Relaxed structures from a DFT study of Cl on O's site in amorphous In-Zn oxide (In:Zn = 1:3)

They can include metastable forms and reference structures, such as a clean host or a free molecule. Learned potentials proposed many of the starting structures, and made any amorphous part.

A periodic cell (ClIn18O80Zn54, charge +1), relaxed in r2SCAN:
153
Lattice="12.3602 0 0 0 12.3602 0 0 0 12.3602" pbc="T T T"
O 11.116 10.041 0.067
O 4.975 6.936 0.405
O 1.004 7.985 0.442
Zn 3.526 1.507 0.511
Zn 0.664 9.945 0.562
O 2.793 4.914 0.746
In 1.157 3.583 0.93
O 6.843 4.344 0.911
O 1.53 1.432 1.01
O 11.461 3.255 0.963
O 3.812 11.909 1.031
O 6.581 0.869 1.08
Zn 8.837 4.002 1.06
Zn 11.499 7.026 1.107
Zn 1.963 6.544 1.371
Zn 4.032 8.53 1.362
O 8.833 8.642 1.484
O 10.286 12.207 1.483
Zn 8.4 0.329 1.644
O 9.729 5.627 1.557
Zn 6.287 2.67 1.767
Zn 5.974 5.904 1.786
Zn 10.868 1.657 1.895
O 4.391 2.359 1.896
Zn 10.372 9.967 1.916
O 8.928 2.285 1.978
O 0.286 5.609 2.026
Zn 2.128 12.093 1.987
Zn 3.646 4.016 2.372
O 1.087 10.537 2.369
In 5.418 11.98 2.378
Zn 11.046 4.528 2.476
In 7.13 9.217 2.495
O 5.09 9.73 2.545
O 11.439 8.293 2.591
Zn 8.976 6.929 2.657
O 2.814 7.697 2.703
O 7.465 11.311 2.687
O 7.017 7.109 2.909
Zn 1.034 8.63 2.94
O 1.843 3.629 2.979
O 4.8 5.196 3.301
O 11.852 1.718 3.615
O 2.362 0.303 3.812
Zn 1.42 1.971 3.785
O 6.591 2.413 3.79
Zn 1.177 5.254 3.817
O 10.137 10.531 3.842
In 8.6 2.643 4.028
O 10.075 3.991 4.083
Zn 11.046 12.308 4.095
Zn 3.875 6.675 4.176
Zn 1.499 10.924 4.435
Zn 8.353 11.143 4.497
O 5.127 12.086 4.493
O 9.33 0.785 4.577
Zn 5.624 3.99 4.615
O 9.447 7.089 4.59
In 10.815 8.696 4.63
O 7.196 9.367 4.669
In 5.055 9.814 4.823
O 0.506 9.041 4.851
Zn 11.542 2.949 5.149
O 12.188 4.809 5.133
In 7.209 7.239 5.125
Zn 3.551 0.926 5.184
O 7.123 5.089 5.156
O 2.216 6.207 5.151
O 2.981 9.83 5.203
Zn 10.379 5.526 5.25
O 5.088 7.638 5.365
O 0.105 11.948 5.439
In 6.344 1.174 5.571
Zn 1.998 8.076 5.618
O 4.69 2.576 5.741
O 1.855 2.502 5.765
O 7.584 11.907 6.134
Zn 9.206 0.862 6.529
O 7.894 2.439 6.535
Zn 0.722 5.558 6.617
Zn 11.69 10.614 6.573
O 10.322 9.218 6.661
O 2.863 0.072 6.841
In 0.871 1 6.816
O 11.429 2.23 6.974
In 3.207 3.61 6.969
In 7.916 4.799 6.996
O 5.117 9.84 7.04
O 9.957 5.08 7.136
O 7.908 7.02 7.216
O 12.09 7.076 7.167
Zn 4.832 7.812 7.333
In 3.053 10.33 7.3
O 4.279 5.38 7.429
Zn 10.156 7.277 7.409
Zn 6.788 10.684 7.361
O 10.305 11.951 7.435
O 2.741 8.071 7.561
O 0.911 10.251 7.649
O 1.627 4.722 8.064
Zn 0.725 8.322 8.101
Zn 10.709 3.607 8.185
Zn 9.661 10.249 8.225
Cl 5.904 0.517 8.272
Zn 2.845 6.292 8.451
Zn 3.585 0.531 8.608
Zn 7.498 2.342 8.572
O 3.384 2.47 8.741
O 7.072 4.268 8.784
O 7.852 9.94 8.762
Zn 5.44 5.377 8.93
O 0.731 0.743 8.983
O 9.421 2.098 9.031
In 10.935 0.642 9.093
O 5.53 7.378 9.195
In 7.662 7.78 9.218
O 9.85 7.82 9.279
O 3.063 11.133 9.324
In 0.91 10.958 9.63
O 11.29 4.593 9.822
O 11.021 10.835 9.759
Zn 0.926 4.877 9.914
Zn 1.912 2.075 10.03
O 0.713 8.802 9.999
Zn 4.713 2.639 10.238
Zn 10.034 5.948 10.333
O 2.405 6.226 10.373
O 6.678 2.228 10.557
Zn 7.405 10.583 10.601
O 5.045 4.516 10.666
In 11.088 8.848 10.691
O 8.116 6.18 10.771
Zn 8.808 1.693 10.936
O 3.516 1.213 10.99
O 5.691 11.305 11.039
O 0.962 3.311 11.127
In 7.162 4.335 11.093
O 11.172 1.127 11.178
Zn 2.078 7.999 11.15
Zn 5.369 8.144 11.181
O 7.255 8.718 11.194
O 8.481 12.171 11.239
Zn 11.138 3.26 11.34
In 3.675 11.17 11.382
O 9.111 3.473 11.548
Zn 6.423 0.577 11.567
Zn 3.859 5.631 11.677
O 1.393 11.336 11.663
O 10.552 7.181 11.804
O 3.668 9.054 11.767
Zn 10.27 11.714 11.901
Zn 0.462 0.674 12.024
Zn 8.591 7.613 12.182

A periodic cell (ClIn18O80Zn54, charge +1), relaxed in HSE06:
153
Lattice="12.3602 0 0 0 12.3602 0 0 0 12.3602" pbc="T T T"
O 11.104 10.052 0.058
O 4.971 6.928 0.401
O 0.999 7.99 0.439
Zn 3.523 1.489 0.505
Zn 0.652 9.95 0.557
O 2.764 4.914 0.732
In 1.156 3.569 0.927
O 6.852 4.346 0.901
O 1.531 1.428 1.002
O 11.471 3.251 0.965
O 3.825 11.899 1.029
O 6.576 0.853 1.097
Zn 8.838 4.007 1.051
Zn 11.49 7.03 1.112
Zn 1.941 6.54 1.371
Zn 4.029 8.52 1.361
O 8.811 8.64 1.491
O 10.281 12.213 1.483
O 9.732 5.627 1.573
Zn 8.398 0.328 1.663
O 4.399 2.403 1.84
Zn 6.293 2.666 1.768
Zn 5.977 5.9 1.79
Zn 10.861 1.663 1.91
Zn 10.356 9.966 1.915
O 8.924 2.292 1.986
O 0.277 5.62 2.041
Zn 2.14 12.093 1.989
Zn 3.634 4.029 2.355
O 1.097 10.538 2.361
In 5.428 11.948 2.37
Zn 11.048 4.525 2.48
In 7.127 9.202 2.518
O 5.099 9.718 2.55
O 11.426 8.307 2.591
Zn 8.981 6.933 2.671
O 2.807 7.69 2.695
O 7.463 11.288 2.682
O 7.021 7.104 2.925
Zn 1.028 8.637 2.933
O 1.835 3.627 2.966
O 4.795 5.19 3.302
O 11.845 1.72 3.629
O 2.36 0.309 3.81
Zn 1.414 1.975 3.792
O 6.607 2.429 3.798
Zn 1.172 5.245 3.824
O 10.134 10.532 3.852
In 8.61 2.629 4.03
O 10.066 3.983 4.092
Zn 11.046 12.309 4.121
Zn 3.876 6.673 4.177
Zn 1.498 10.928 4.432
Zn 8.343 11.139 4.494
O 5.133 12.086 4.473
O 9.324 0.782 4.58
Zn 5.634 3.998 4.622
O 9.46 7.101 4.604
In 10.816 8.708 4.626
O 7.18 9.362 4.676
O 0.5 9.042 4.843
In 5.048 9.815 4.826
O 12.182 4.805 5.134
O 2.209 6.221 5.142
In 7.205 7.246 5.134
Zn 3.551 0.912 5.188
Zn 11.536 2.95 5.166
O 7.11 5.113 5.19
O 2.983 9.837 5.208
Zn 10.371 5.518 5.253
O 5.088 7.648 5.367
O 0.114 11.955 5.455
In 6.339 1.183 5.557
Zn 1.993 8.086 5.621
O 4.693 2.566 5.738
O 1.871 2.491 5.774
O 7.558 11.915 6.122
Zn 9.176 0.841 6.532
O 7.887 2.433 6.526
Zn 0.727 5.564 6.609
Zn 11.701 10.619 6.587
O 10.338 9.22 6.656
In 0.883 1.004 6.822
O 2.863 0.067 6.85
O 11.461 2.234 6.992
In 3.214 3.59 6.979
In 7.918 4.828 7.007
O 5.102 9.858 7.033
O 9.949 5.082 7.139
O 7.906 7.032 7.222
O 12.101 7.073 7.187
Zn 4.827 7.838 7.337
In 3.046 10.334 7.298
O 4.277 5.345 7.438
Zn 10.171 7.293 7.419
Zn 6.773 10.698 7.368
O 10.297 11.952 7.44
O 2.744 8.067 7.562
O 0.921 10.246 7.657
O 1.628 4.712 8.055
Zn 0.738 8.322 8.117
Zn 10.707 3.61 8.19
Zn 9.664 10.24 8.225
Cl 5.911 0.528 8.269
Zn 2.85 6.273 8.441
Zn 3.595 0.515 8.617
Zn 7.507 2.353 8.554
O 3.392 2.458 8.737
O 7.083 4.271 8.777
O 7.848 9.941 8.751
Zn 5.452 5.38 8.927
O 0.733 0.731 8.978
O 9.433 2.083 9.02
In 10.946 0.634 9.084
O 5.541 7.377 9.183
In 7.665 7.786 9.217
O 9.847 7.843 9.287
O 3.06 11.118 9.326
In 0.915 10.954 9.629
O 11.035 10.831 9.746
O 11.289 4.598 9.832
Zn 0.927 4.872 9.907
Zn 1.924 2.079 10.021
O 0.705 8.81 10.01
Zn 4.729 2.631 10.23
Zn 10.033 5.958 10.345
O 2.409 6.228 10.367
O 6.692 2.228 10.557
Zn 7.39 10.586 10.586
O 5.059 4.51 10.661
In 11.091 8.858 10.694
O 8.109 6.178 10.759
Zn 8.804 1.697 10.909
O 3.524 1.208 10.978
O 5.68 11.32 11.018
O 0.967 3.302 11.126
In 7.167 4.334 11.091
Zn 2.076 7.998 11.149
O 11.178 1.117 11.164
Zn 5.369 8.132 11.178
O 7.252 8.718 11.178
O 8.471 12.173 11.24
Zn 11.139 3.252 11.34
In 3.678 11.162 11.378
O 9.111 3.475 11.543
Zn 6.439 0.571 11.58
Zn 3.857 5.61 11.673
O 1.399 11.331 11.653
O 10.542 7.203 11.805
O 3.674 9.056 11.765
Zn 10.259 11.73 11.905
Zn 0.47 0.667 12.012
Zn 8.585 7.627 12.173

A periodic cell (ClIn18O80Zn54, charge -1), relaxed in r2SCAN:
153
Lattice="12.3602 0 0 0 12.3602 0 0 0 12.3602" pbc="T T T"
O 11.088 9.95 0.075
O 1.06 8.008 0.434
O 6.21 10.127 0.422
Zn 3.477 1.483 0.488
O 4.909 6.934 0.522
Zn 0.659 9.962 0.557
O 2.798 4.926 0.698
O 6.538 0.849 0.947
O 11.436 3.273 0.945
In 1.138 3.617 0.917
O 6.784 4.314 0.877
Zn 8.764 3.961 1.043
O 3.779 11.899 0.968
O 1.485 1.467 1.05
Zn 11.591 7.103 1.057
Zn 2.003 6.549 1.345
O 10.32 12.204 1.403
Zn 8.383 0.289 1.484
O 9.592 5.644 1.471
O 8.875 8.602 1.462
Zn 3.89 8.688 1.464
Zn 6.244 2.607 1.724
Zn 5.973 5.874 1.819
Zn 10.857 1.654 1.873
O 8.914 2.239 1.937
O 4.346 2.367 1.865
Zn 10.338 9.953 1.907
Zn 2.129 12.061 1.949
O 0.272 5.626 1.992
In 5.456 11.841 2.226
Zn 3.642 4.032 2.332
In 7.043 9.27 2.264
Zn 10.978 4.603 2.374
O 1.088 10.517 2.387
Zn 8.969 6.976 2.648
O 11.445 8.271 2.605
O 2.754 7.686 2.74
O 4.943 9.733 2.735
O 7.508 11.359 2.685
O 6.994 7.154 2.855
O 1.832 3.669 2.967
Zn 1.006 8.623 2.974
O 4.765 5.2 3.316
O 11.849 1.713 3.593
Zn 1.429 1.977 3.72
O 6.609 2.46 3.746
O 2.333 0.296 3.787
Zn 1.15 5.285 3.802
O 10.155 10.546 3.818
In 8.628 2.615 3.986
O 10.076 4.009 4.005
Zn 11.053 12.309 4.096
Zn 3.864 6.691 4.187
Zn 1.49 10.926 4.44
O 5.142 12.112 4.419
Zn 8.331 11.106 4.471
O 9.351 0.786 4.59
Zn 5.614 3.993 4.61
O 9.461 7.096 4.565
In 10.799 8.725 4.64
O 7.207 9.377 4.569
In 5.077 9.873 4.846
O 0.486 9.05 4.886
Zn 3.572 0.87 5.135
Zn 11.576 2.962 5.116
O 12.176 4.832 5.13
O 7.082 5.146 5.141
O 2.182 6.24 5.149
In 7.209 7.295 5.058
Zn 10.358 5.516 5.217
O 5.083 7.673 5.343
O 2.967 9.869 5.256
In 6.351 1.165 5.49
O 0.094 11.938 5.455
Zn 2.017 8.114 5.626
O 1.781 2.525 5.72
O 4.663 2.556 5.678
O 7.578 11.893 6.128
Zn 9.187 0.848 6.53
O 7.88 2.439 6.478
Zn 0.694 5.614 6.613
Zn 11.683 10.629 6.631
O 10.286 9.274 6.668
O 2.87 0.105 6.85
In 0.88 0.999 6.803
O 11.419 2.205 6.94
In 3.163 3.591 6.908
In 7.913 4.833 6.956
O 5.133 9.902 7.036
O 9.957 5.026 7.087
O 8.022 7.058 7.152
O 12.058 7.118 7.202
Zn 4.861 7.856 7.275
In 3.064 10.363 7.339
O 4.244 5.319 7.355
Zn 10.117 7.329 7.363
Zn 6.804 10.734 7.454
O 10.284 11.943 7.458
O 2.736 8.093 7.564
O 0.914 10.31 7.718
O 1.6 4.756 8.045
Zn 10.695 3.569 8.144
Zn 0.736 8.359 8.112
Cl 5.848 0.562 8.19
Zn 9.589 10.277 8.282
Zn 2.881 6.29 8.414
Zn 7.479 2.33 8.518
Zn 3.533 0.567 8.667
O 3.342 2.505 8.697
O 7.064 4.244 8.72
Zn 5.444 5.37 8.837
O 7.8 10.002 8.894
O 0.746 0.766 8.976
O 9.384 2.049 9.004
O 5.601 7.31 8.954
In 10.96 0.649 9.081
In 7.641 7.794 9.181
O 9.86 7.835 9.258
O 3.143 11.14 9.386
In 0.993 10.992 9.722
O 11.286 4.561 9.757
O 10.993 10.868 9.821
Zn 0.925 4.917 9.892
Zn 1.873 2.136 10.032
O 0.743 8.827 10.014
Zn 4.68 2.706 10.219
Zn 10.06 5.948 10.21
O 2.425 6.267 10.344
O 6.658 2.189 10.501
O 5.061 4.569 10.617
O 8.18 6.09 10.71
In 11.103 8.833 10.663
Zn 8.771 1.641 10.92
O 3.465 1.369 10.966
In 7.163 4.303 11.042
O 11.116 1.174 11.149
O 0.919 3.373 11.127
Zn 2.161 8.059 11.134
O 7.466 8.548 11.145
Zn 7.383 10.485 11.096
Zn 11.096 3.285 11.318
In 4.268 11.123 11.345
Zn 6.301 0.461 11.425
O 8.435 12.141 11.376
O 9.08 3.417 11.54
Zn 3.897 5.706 11.648
O 10.685 7.091 11.735
O 1.22 11.408 11.727
O 3.677 9.12 11.838
Zn 10.328 11.655 11.829
Zn 5.657 8.392 11.853
Zn 0.366 0.722 12.092
Zn 8.74 7.422 12.211

A periodic cell (ClIn18O80Zn54, charge -1), relaxed in HSE06:
153
Lattice="12.3602 0 0 0 12.3602 0 0 0 12.3602" pbc="T T T"
O 11.062 9.961 0.063
O 1.046 8.013 0.43
Zn 3.483 1.461 0.472
O 4.908 6.927 0.525
O 6.217 10.092 0.471
Zn 0.631 9.967 0.556
O 2.77 4.932 0.686
O 11.453 3.262 0.948
In 1.144 3.603 0.911
O 6.803 4.319 0.873
O 6.539 0.835 0.965
O 1.495 1.464 1.03
Zn 8.776 3.971 1.037
O 3.791 11.887 0.962
Zn 11.568 7.089 1.068
Zn 1.973 6.548 1.344
O 10.317 12.213 1.396
Zn 8.385 0.289 1.506
O 9.63 5.63 1.508
O 8.858 8.593 1.468
Zn 3.892 8.679 1.469
Zn 6.255 2.604 1.727
O 4.358 2.417 1.791
Zn 5.974 5.87 1.824
Zn 10.85 1.656 1.89
O 8.912 2.249 1.949
Zn 10.322 9.95 1.906
Zn 2.141 12.067 1.948
O 0.268 5.629 2.006
In 5.472 11.794 2.202
Zn 3.632 4.045 2.315
In 7.042 9.248 2.294
Zn 10.998 4.575 2.4
O 1.099 10.522 2.376
O 11.434 8.285 2.6
Zn 8.975 6.97 2.654
O 2.745 7.679 2.733
O 7.511 11.336 2.685
O 4.943 9.718 2.752
O 7.004 7.143 2.871
O 1.829 3.663 2.953
Zn 1 8.632 2.961
O 4.764 5.191 3.319
O 11.844 1.716 3.609
Zn 1.422 1.982 3.734
O 2.334 0.306 3.783
O 6.622 2.469 3.755
Zn 1.154 5.272 3.809
O 10.156 10.545 3.825
In 8.632 2.598 3.992
O 10.069 3.987 4.03
Zn 11.054 12.31 4.124
Zn 3.867 6.688 4.185
Zn 1.493 10.931 4.433
O 5.148 12.11 4.4
Zn 8.324 11.096 4.471
O 9.348 0.782 4.596
Zn 5.627 3.997 4.619
O 9.478 7.104 4.574
In 10.804 8.732 4.631
O 7.195 9.368 4.577
In 5.069 9.876 4.848
O 0.482 9.052 4.873
Zn 3.576 0.853 5.136
Zn 11.566 2.958 5.144
O 12.173 4.826 5.126
O 2.181 6.25 5.143
In 7.208 7.299 5.064
O 7.072 5.166 5.177
Zn 10.353 5.507 5.221
O 5.086 7.679 5.34
O 2.966 9.876 5.261
In 6.342 1.167 5.476
O 0.11 11.948 5.467
Zn 2.01 8.122 5.625
O 1.8 2.519 5.73
O 4.668 2.547 5.678
O 7.551 11.895 6.115
Zn 9.148 0.821 6.532
O 7.865 2.421 6.471
Zn 0.695 5.618 6.605
Zn 11.697 10.638 6.635
O 10.305 9.283 6.653
In 0.897 1.003 6.809
O 2.873 0.101 6.859
In 3.172 3.576 6.915
O 11.46 2.212 6.972
In 7.92 4.869 6.971
O 5.111 9.915 7.026
O 9.951 5.012 7.085
O 8.036 7.07 7.15
O 12.064 7.12 7.205
Zn 4.848 7.877 7.271
In 3.054 10.367 7.336
O 4.24 5.292 7.369
Zn 10.127 7.361 7.368
Zn 6.784 10.739 7.452
O 10.286 11.952 7.455
O 2.734 8.089 7.562
O 0.921 10.306 7.724
O 1.598 4.752 8.038
Zn 0.743 8.357 8.122
Cl 5.856 0.563 8.202
Zn 10.69 3.572 8.157
Zn 9.598 10.282 8.274
Zn 2.879 6.276 8.408
Zn 7.485 2.345 8.499
Zn 3.546 0.553 8.678
O 3.346 2.497 8.688
O 7.08 4.253 8.716
Zn 5.46 5.378 8.835
O 7.808 9.986 8.848
O 5.623 7.312 8.926
O 0.75 0.754 8.972
O 9.392 2.038 8.995
In 10.971 0.65 9.066
In 7.644 7.817 9.167
O 9.86 7.848 9.267
O 3.134 11.123 9.386
In 0.991 10.989 9.717
O 11.28 4.57 9.774
O 11 10.867 9.804
Zn 0.922 4.913 9.887
Zn 1.885 2.141 10.019
O 0.73 8.833 10.019
Zn 4.69 2.713 10.201
Zn 10.053 5.962 10.227
O 2.426 6.272 10.341
O 6.666 2.201 10.499
O 5.075 4.572 10.614
O 8.167 6.099 10.713
In 11.103 8.845 10.664
O 3.482 1.367 10.943
Zn 8.764 1.645 10.895
In 7.167 4.31 11.047
O 11.117 1.168 11.129
O 0.925 3.365 11.122
Zn 2.151 8.061 11.136
O 7.443 8.563 11.122
Zn 7.363 10.492 11.155
Zn 11.096 3.277 11.321
In 4.273 11.11 11.331
Zn 6.295 0.485 11.434
O 8.421 12.142 11.371
O 9.077 3.419 11.537
Zn 3.894 5.692 11.647
O 10.665 7.119 11.74
O 1.196 11.401 11.713
O 3.681 9.12 11.836
Zn 10.316 11.671 11.821
Zn 5.646 8.387 11.852
Zn 0.371 0.722 12.076
Zn 8.725 7.462 12.189
